Relaxed structures: Fm-3m SrO(100) on I23 Bi12SiO20(100)

8 cells of SrO(100) on 1 of Bi12SiO20(100), with [010] along [001]; the film is strained by −2.2% and −2.2% in the plane and +1.4% along its normal. The learned potential PET-MAD placed the film on the substrate, for up to three pairs of terminations. DFT then relaxed up to 6 Å on each side of the interface, with the rest of the substrate held and the rest of the film rigid, and the same atoms of each slab alone.

The interface (48 Bi, 136 O, 4 Si and 56 Sr atoms), relaxed in r2SCAN+rVV10:
244
Lattice="10.0701 0 0 0 10.0701 0 0 0 50.4" pbc="T T F"
O 3.43 5.036 6.65
O 6.629 5.035 6.642
Bi 3.247 0.26 7.147
Bi 5.091 3.385 7.09
Bi 4.966 6.693 7.091
Bi 6.817 9.823 7.142
O 2.206 2.104 7.467
O 7.863 7.978 7.453
O 9.871 3.733 7.591
O 0.202 6.356 7.574
O 4.95 1.27 7.813
O 5.116 8.808 7.804
Bi 8.121 4.931 8.152
Bi 1.935 5.154 8.158
O 6.984 3.032 8.287
O 3.082 7.051 8.285
Bi 0.284 1.905 8.399
Bi 9.781 8.179 8.392
O 7.598 0.174 9.012
O 2.467 9.903 9.015
O 4.301 3.952 9.121
O 5.77 6.122 9.117
Bi 6.812 1.932 10.118
Si 5.035 5.039 10.134
Bi 3.257 8.147 10.119
O 1.314 2.554 10.166
O 8.752 7.517 10.157
Bi 3.248 1.754 10.422
O 8.755 2.581 10.417
O 1.312 7.495 10.413
Bi 6.82 8.319 10.423
O 6.081 4.226 11.086
O 3.986 5.856 11.078
O 2.44 0.165 11.647
O 7.633 9.905 11.648
Bi 1.828 4.889 12.024
Bi 8.242 5.181 12.024
Bi 9.924 1.759 12.093
Bi 0.146 8.312 12.093
O 3.048 3.048 12.252
O 7.022 7.022 12.252
O 5.168 1.341 12.741
O 4.902 8.729 12.741
O 0.133 3.695 12.824
O 9.937 6.376 12.824
O 8.083 1.987 13.313
O 1.987 8.083 13.313
Bi 6.863 0.146 13.541
Bi 4.889 3.276 13.472
Bi 5.181 6.794 13.472
Bi 3.207 9.924 13.541
O 7.511 4.902 13.959
O 2.559 5.168 13.959
O 0.953 0.953 14.347
O 9.117 9.117 14.347
O 3.695 2.476 15.167
Bi 8.312 3.207 15.154
Bi 1.759 6.863 15.154
O 6.376 7.594 15.167
Si 0 0 15.3
O 6.376 2.476 15.433
Bi 1.759 3.207 15.446
Bi 8.311 6.863 15.446
O 3.695 7.594 15.433
O 9.117 0.953 16.253
O 0.953 9.117 16.253
O 2.559 4.902 16.64
O 7.511 5.168 16.64
Bi 3.207 0.146 17.058
Bi 5.181 3.276 17.128
Bi 4.889 6.794 17.128
Bi 6.863 9.924 17.058
O 1.987 1.987 17.287
O 8.083 8.083 17.287
O 9.937 3.695 17.776
O 0.133 6.376 17.776
O 4.902 1.341 17.859
O 5.168 8.729 17.859
O 7.022 3.048 18.348
O 3.048 7.022 18.348
Bi 0.146 1.759 18.507
Bi 9.924 8.311 18.507
Bi 8.242 4.889 18.576
Bi 1.828 5.181 18.576
O 7.594 0.133 18.994
O 2.476 9.937 18.994
O 4.082 4.082 19.382
O 5.988 5.988 19.382
Bi 6.794 1.828 20.189
O 1.341 2.559 20.202
O 8.729 7.511 20.202
Bi 3.276 8.242 20.189
Si 5.035 5.035 20.335
Bi 3.276 1.828 20.481
O 8.729 2.559 20.468
O 1.341 7.511 20.468
Bi 6.794 8.242 20.481
O 6.004 4.114 21.294
O 4.03 5.962 21.275
O 2.492 0.143 21.69
O 7.571 9.954 21.659
Bi 9.859 1.667 22.115
Bi 1.94 4.914 22.08
Bi 0.093 8.229 22.101
O 3.139 3.125 22.244
O 7.037 6.984 22.316
Bi 8.103 5.126 22.394
O 4.899 8.703 22.729
O 5.113 1.319 22.757
O 9.879 6.328 22.91
O 0.458 3.477 23.058
O 1.96 8.03 23.335
O 8.105 2.011 23.392
Bi 6.802 0.179 23.616
Bi 4.899 3.217 23.636
Bi 5.153 6.832 23.646
Bi 3.285 9.896 23.605
O 2.481 5.043 24.142
O 0.93 1.019 24.286
O 9.134 9.083 24.303
O 7.477 5.116 24.434
O 3.459 2.404 25.025
Bi 1.542 3.144 24.991
O 6.412 7.821 25.098
Si 0.026 10.06 25.204
O 6.162 2.132 25.316
Bi 1.855 7.098 25.261
O 3.8 7.688 25.31
Bi 8.277 7.072 25.402
Bi 8.061 2.841 25.563
O 1.068 9.11 26.015
O 9.097 0.927 26.091
Sr 4.952 2.382 27.538
O 7.765 7.408 27.519
Sr 5.019 7.513 27.489
O 7.573 2.54 27.862
Sr 2.513 9.947 27.986
Sr 7.626 10.031 27.978
O 2.496 2.408 28.119
O 5.085 4.96 28.084
O 2.565 7.386 28.095
O 5.088 9.965 28.102
Sr 0.068 2.345 28.236
O 0.021 4.94 28.192
Sr 2.579 4.912 28.177
Sr 7.561 4.967 28.224
Sr 0.143 7.529 28.249
O 0.002 9.955 28.498
Sr 5.067 4.94 30.634
Sr 5.072 9.975 30.584
O 7.578 9.973 30.634
O 0.014 2.441 30.721
Sr 2.621 2.383 30.683
Sr 7.539 2.402 30.7
Sr 0.062 4.933 30.729
O 2.565 4.933 30.657
O 7.597 4.966 30.651
O 0.027 7.433 30.721
Sr 2.646 7.474 30.685
O 2.574 9.956 30.681
O 5.096 2.432 30.759
O 5.128 7.449 30.765
Sr 7.564 7.494 30.787
Sr 0.056 9.978 30.808
Sr 0.048 2.422 33.306
O 2.566 2.422 33.306
Sr 5.083 2.422 33.306
O 7.601 2.422 33.306
O 0.048 4.939 33.306
Sr 2.566 4.939 33.306
O 5.083 4.939 33.306
Sr 7.601 4.939 33.306
Sr 0.048 7.457 33.306
O 2.566 7.457 33.306
Sr 5.083 7.457 33.306
O 7.601 7.457 33.306
O 0.048 9.974 33.306
Sr 2.566 9.974 33.306
O 5.083 9.974 33.306
Sr 7.601 9.974 33.306
O 0.048 2.422 35.917
Sr 2.566 2.422 35.917
O 5.083 2.422 35.917
Sr 7.601 2.422 35.917
Sr 0.048 4.939 35.917
O 2.566 4.939 35.917
Sr 5.083 4.939 35.917
O 7.601 4.939 35.917
O 0.048 7.457 35.917
Sr 2.566 7.457 35.917
O 5.083 7.457 35.917
Sr 7.601 7.457 35.917
Sr 0.048 9.974 35.917
O 2.566 9.974 35.917
Sr 5.083 9.974 35.917
O 7.601 9.974 35.917
Sr 0.048 2.422 38.527
O 2.566 2.422 38.527
Sr 5.083 2.422 38.527
O 7.601 2.422 38.527
O 0.048 4.939 38.527
Sr 2.566 4.939 38.527
O 5.083 4.939 38.527
Sr 7.601 4.939 38.527
Sr 0.048 7.457 38.527
O 2.566 7.457 38.527
Sr 5.083 7.457 38.527
O 7.601 7.457 38.527
O 0.048 9.974 38.527
Sr 2.566 9.974 38.527
O 5.083 9.974 38.527
Sr 7.601 9.974 38.527
O 0.047 2.421 41.131
Sr 2.566 2.421 41.137
O 5.082 2.421 41.131
Sr 7.601 2.421 41.137
Sr 0.048 4.939 41.137
O 2.565 4.938 41.131
Sr 5.083 4.939 41.137
O 7.6 4.938 41.131
O 0.047 7.456 41.131
Sr 2.566 7.456 41.137
O 5.082 7.456 41.131
Sr 7.601 7.456 41.137
Sr 0.048 9.974 41.137
O 2.565 9.973 41.131
Sr 5.083 9.974 41.137
O 7.6 9.973 41.131
O 2.564 2.415 43.644
O 7.599 2.415 43.644
O 0.047 4.933 43.644
O 5.082 4.933 43.644
O 2.564 7.45 43.644
O 7.599 7.45 43.644
O 0.047 9.968 43.644
O 5.082 9.968 43.644
Sr 0.047 2.419 43.727
Sr 5.082 2.419 43.727
Sr 2.565 4.936 43.727
Sr 7.6 4.936 43.727
Sr 0.047 7.454 43.727
Sr 5.082 7.454 43.727
Sr 2.565 9.971 43.727
Sr 7.6 9.971 43.727

The strained slab of Fm-3m SrO(100) alone (56 O and 56 Sr atoms), relaxed in r2SCAN+rVV10:
112
Lattice="10.0701 0 0 0 10.0701 0 0 0 28.8" pbc="T T F"
Sr 0.059 2.421 6.612
Sr 5.095 2.421 6.613
Sr 2.577 4.938 6.612
Sr 7.612 4.938 6.613
Sr 0.059 7.456 6.613
Sr 5.094 7.456 6.613
Sr 2.577 9.973 6.612
Sr 7.611 9.973 6.613
O 2.577 2.42 6.678
O 7.612 2.42 6.678
O 0.059 4.937 6.678
O 5.094 4.937 6.678
O 2.577 7.455 6.678
O 7.612 7.455 6.678
O 0.059 9.973 6.678
O 5.094 9.973 6.678
O 0.059 2.421 9.166
Sr 2.576 2.422 9.193
O 5.094 2.421 9.166
Sr 7.612 2.422 9.193
Sr 0.059 4.939 9.193
O 2.577 4.939 9.166
Sr 5.094 4.939 9.193
O 7.612 4.939 9.166
O 0.059 7.457 9.166
Sr 2.577 7.457 9.193
O 5.094 7.456 9.166
Sr 7.612 7.457 9.193
Sr 0.059 9.974 9.193
O 2.577 9.974 9.166
Sr 5.094 9.974 9.193
O 7.612 9.974 9.166
Sr 0.06 2.423 11.792
O 2.577 2.423 11.792
Sr 5.095 2.423 11.792
O 7.613 2.423 11.792
O 0.06 4.94 11.792
Sr 2.577 4.94 11.792
O 5.095 4.94 11.792
Sr 7.613 4.94 11.792
Sr 0.06 7.458 11.792
O 2.577 7.458 11.792
Sr 5.095 7.458 11.792
O 7.613 7.458 11.792
O 0.06 9.975 11.792
Sr 2.577 9.975 11.792
O 5.095 9.975 11.792
Sr 7.613 9.975 11.792
O 0.06 2.423 14.402
Sr 2.577 2.423 14.402
O 5.095 2.423 14.402
Sr 7.613 2.423 14.402
Sr 0.06 4.94 14.402
O 2.577 4.94 14.402
Sr 5.095 4.94 14.402
O 7.613 4.94 14.402
O 0.06 7.458 14.402
Sr 2.577 7.458 14.402
O 5.095 7.458 14.402
Sr 7.613 7.458 14.402
Sr 0.06 9.975 14.402
O 2.577 9.975 14.402
Sr 5.095 9.975 14.402
O 7.613 9.975 14.402
Sr 0.06 2.423 17.012
O 2.577 2.423 17.012
Sr 5.095 2.423 17.012
O 7.613 2.423 17.012
O 0.06 4.94 17.012
Sr 2.577 4.94 17.012
O 5.095 4.94 17.012
Sr 7.613 4.94 17.012
Sr 0.06 7.458 17.012
O 2.577 7.458 17.012
Sr 5.095 7.458 17.012
O 7.613 7.458 17.012
O 0.06 9.975 17.012
Sr 2.577 9.975 17.012
O 5.095 9.975 17.012
Sr 7.613 9.975 17.012
O 0.059 2.422 19.616
Sr 2.577 2.422 19.622
O 5.094 2.422 19.616
Sr 7.612 2.422 19.622
Sr 0.06 4.94 19.622
O 2.576 4.939 19.616
Sr 5.095 4.94 19.622
O 7.611 4.939 19.616
O 0.059 7.457 19.616
Sr 2.577 7.457 19.622
O 5.094 7.457 19.616
Sr 7.612 7.457 19.622
Sr 0.06 9.975 19.622
O 2.576 9.974 19.616
Sr 5.095 9.975 19.622
O 7.611 9.974 19.616
O 2.576 2.416 22.129
O 7.611 2.416 22.129
O 0.059 4.934 22.129
O 5.094 4.934 22.129
O 2.576 7.451 22.129
O 7.611 7.451 22.129
O 0.059 9.969 22.129
O 5.094 9.969 22.129
Sr 0.059 2.42 22.212
Sr 5.094 2.42 22.212
Sr 2.577 4.937 22.212
Sr 7.612 4.937 22.212
Sr 0.059 7.455 22.212
Sr 5.094 7.455 22.212
Sr 2.577 9.972 22.212
Sr 7.612 9.972 22.212

The interface (48 Bi, 136 O, 4 Si and 56 Sr atoms), relaxed in r2SCAN+rVV10:
244
Lattice="10.0701 0 0 0 10.0701 0 0 0 51.2" pbc="T T F"
O 1.05 0.925 6.898
O 9.021 9.145 6.902
Bi 1.942 2.804 7.601
Bi 8.13 7.266 7.605
O 3.871 2.192 7.673
O 6.205 7.884 7.677
Si 0.003 10.068 7.717
Bi 8.55 3.182 7.99
Bi 1.527 6.895 7.993
O 6.724 2.287 8.165
O 3.35 7.792 8.166
O 9.204 1.03 8.688
O 0.873 9.037 8.692
O 2.469 4.995 8.808
O 7.609 5.076 8.81
Bi 3.289 0.095 9.318
Bi 5.146 3.193 9.254
Bi 4.928 6.878 9.253
Bi 6.779 9.98 9.315
O 1.922 2.064 9.607
O 8.147 8.005 9.612
O 9.557 3.497 9.923
O 0.516 6.58 9.925
O 4.959 1.317 10.193
O 5.113 8.755 10.191
O 6.861 3.217 10.843
O 3.216 6.858 10.836
Bi 0.151 1.693 10.859
Bi 8.045 4.952 10.882
Bi 2.028 5.126 10.88
Bi 9.917 8.382 10.858
O 7.594 0.161 11.275
O 2.476 9.911 11.277
O 4.025 4.117 11.715
O 6.045 5.954 11.718
Bi 6.794 1.828 12.508
O 1.341 2.559 12.521
O 8.729 7.511 12.521
Bi 3.276 8.242 12.508
Si 5.035 5.035 12.654
Bi 3.276 1.828 12.8
O 8.729 2.559 12.787
O 1.341 7.511 12.787
Bi 6.794 8.242 12.8
O 5.988 4.082 13.607
O 4.082 5.988 13.607
O 2.476 0.133 13.995
O 7.594 9.937 13.995
Bi 1.828 4.889 14.413
Bi 8.242 5.181 14.413
Bi 9.924 1.759 14.482
Bi 0.146 8.312 14.482
O 3.048 3.048 14.641
O 7.022 7.022 14.641
O 5.168 1.341 15.13
O 4.902 8.729 15.13
O 0.133 3.695 15.213
O 9.937 6.376 15.213
O 8.083 1.987 15.702
O 1.987 8.083 15.702
Bi 6.863 0.146 15.931
Bi 4.889 3.276 15.862
Bi 5.181 6.794 15.862
Bi 3.207 9.924 15.931
O 7.511 4.902 16.349
O 2.559 5.168 16.349
O 0.953 0.953 16.737
O 9.117 9.117 16.737
Bi 8.312 3.207 17.544
Bi 1.759 6.863 17.544
O 3.695 2.476 17.556
O 6.376 7.594 17.556
Si 0 0 17.689
O 6.376 2.476 17.823
Bi 1.759 3.207 17.835
Bi 8.311 6.863 17.835
O 3.695 7.594 17.823
O 9.117 0.953 18.642
O 0.953 9.117 18.642
O 2.559 4.902 19.03
O 7.511 5.168 19.03
Bi 3.207 0.146 19.448
Bi 6.863 9.924 19.448
Bi 5.181 3.276 19.517
Bi 4.889 6.794 19.517
O 1.987 1.987 19.677
O 8.083 8.083 19.677
O 4.902 1.341 20.248
O 9.937 3.695 20.165
O 0.133 6.376 20.165
O 5.168 8.729 20.248
O 7.022 3.048 20.737
O 3.048 7.022 20.737
Bi 0.146 1.759 20.897
Bi 9.924 8.311 20.897
Bi 8.242 4.889 20.966
Bi 1.828 5.181 20.966
O 2.433 9.907 21.348
O 7.619 0.174 21.365
O 5.984 5.971 21.656
O 4.059 4.104 21.869
Bi 3.29 8.29 22.547
Bi 6.761 1.815 22.608
O 1.325 2.567 22.566
O 8.791 7.574 22.606
Si 5.153 5.013 22.682
Bi 3.229 1.82 22.83
Bi 6.9 8.372 22.905
O 1.405 7.445 22.981
O 8.672 2.545 23.075
O 6.176 4.06 23.525
O 4.338 5.969 23.783
O 2.471 0.033 23.943
O 7.573 0.014 24.059
Bi 9.845 1.629 24.624
Bi 8.248 4.994 24.588
Bi 1.845 4.7 24.721
O 7.078 6.996 24.684
Bi 0.288 8.051 24.711
O 3.058 2.722 24.795
O 4.8 8.666 24.964
O 0.253 3.482 25.477
O 10.054 6.148 25.484
Bi 5.199 6.734 25.618
O 2.025 8.078 25.943
Bi 3.236 9.829 25.874
O 5.314 1.246 25.968
Bi 4.791 3.393 26.049
Bi 6.994 0.039 26.276
O 8.491 1.495 26.271
O 7.344 4.625 26.329
O 3.016 4.841 26.419
O 4.474 3.167 28.183
Sr 9.367 5.735 28.177
Sr 1.764 3.336 28.327
Sr 7.136 3.293 28.444
O 6.908 0.632 28.533
Sr 1.778 8.157 28.539
O 4.385 8.268 28.488
O 1.91 0.721 28.585
Sr 9.502 0.744 28.603
O 9.358 8.261 28.647
Sr 4.395 0.702 28.738
Sr 4.248 5.748 28.709
O 9.488 3.271 28.821
Sr 6.906 8.116 28.839
O 1.722 5.747 28.87
O 6.77 5.742 28.867
Sr 1.844 0.717 31.193
O 4.404 0.706 31.189
Sr 6.944 0.714 31.241
O 9.418 0.691 31.19
O 1.932 3.192 31.222
O 6.876 3.171 31.195
Sr 9.451 3.262 31.221
Sr 1.777 5.708 31.248
O 4.341 5.72 31.214
Sr 9.439 8.208 31.215
O 1.877 8.274 31.216
Sr 4.384 3.229 31.283
Sr 6.921 5.675 31.268
Sr 4.341 8.23 31.273
O 6.865 8.265 31.256
O 9.372 5.749 31.368
O 1.861 0.693 33.842
Sr 4.378 0.693 33.842
O 6.896 0.693 33.842
Sr 9.414 0.693 33.842
Sr 1.861 3.211 33.842
O 4.378 3.211 33.842
Sr 6.896 3.211 33.842
O 9.414 3.211 33.842
O 1.861 5.728 33.842
Sr 4.378 5.728 33.842
O 6.896 5.728 33.842
Sr 9.414 5.728 33.842
Sr 1.861 8.246 33.842
O 4.378 8.246 33.842
Sr 6.896 8.246 33.842
O 9.414 8.246 33.842
Sr 1.861 0.693 36.453
O 4.378 0.693 36.453
Sr 6.896 0.693 36.453
O 9.414 0.693 36.453
O 1.861 3.211 36.453
Sr 4.378 3.211 36.453
O 6.896 3.211 36.453
Sr 9.414 3.211 36.453
Sr 1.861 5.728 36.453
O 4.378 5.728 36.453
Sr 6.896 5.728 36.453
O 9.414 5.728 36.453
O 1.861 8.246 36.453
Sr 4.378 8.246 36.453
O 6.896 8.246 36.453
Sr 9.414 8.246 36.453
O 1.861 0.693 39.063
Sr 4.378 0.693 39.063
O 6.896 0.693 39.063
Sr 9.414 0.693 39.063
Sr 1.861 3.211 39.063
O 4.378 3.211 39.063
Sr 6.896 3.211 39.063
O 9.414 3.211 39.063
O 1.861 5.728 39.063
Sr 4.378 5.728 39.063
O 6.896 5.728 39.063
Sr 9.414 5.728 39.063
Sr 1.861 8.246 39.063
O 4.378 8.246 39.063
Sr 6.896 8.246 39.063
O 9.414 8.246 39.063
Sr 1.861 0.693 41.673
O 4.377 0.692 41.667
Sr 6.896 0.693 41.673
O 9.412 0.692 41.667
O 1.86 3.21 41.667
Sr 4.378 3.21 41.673
O 6.895 3.21 41.667
Sr 9.413 3.21 41.673
Sr 1.861 5.728 41.673
O 4.377 5.727 41.667
Sr 6.896 5.728 41.673
O 9.412 5.727 41.667
O 1.86 8.245 41.667
Sr 4.378 8.245 41.673
O 6.895 8.245 41.667
Sr 9.413 8.245 41.673
O 1.86 0.687 44.179
O 6.895 0.687 44.179
O 4.377 3.204 44.179
O 9.412 3.204 44.179
O 1.86 5.722 44.179
O 6.895 5.722 44.179
O 4.377 8.239 44.179
O 9.412 8.239 44.179
Sr 4.378 0.69 44.262
Sr 9.413 0.69 44.262
Sr 1.86 3.208 44.262
Sr 6.895 3.208 44.262
Sr 4.378 5.725 44.262
Sr 9.413 5.725 44.262
Sr 1.86 8.243 44.262
Sr 6.895 8.243 44.262
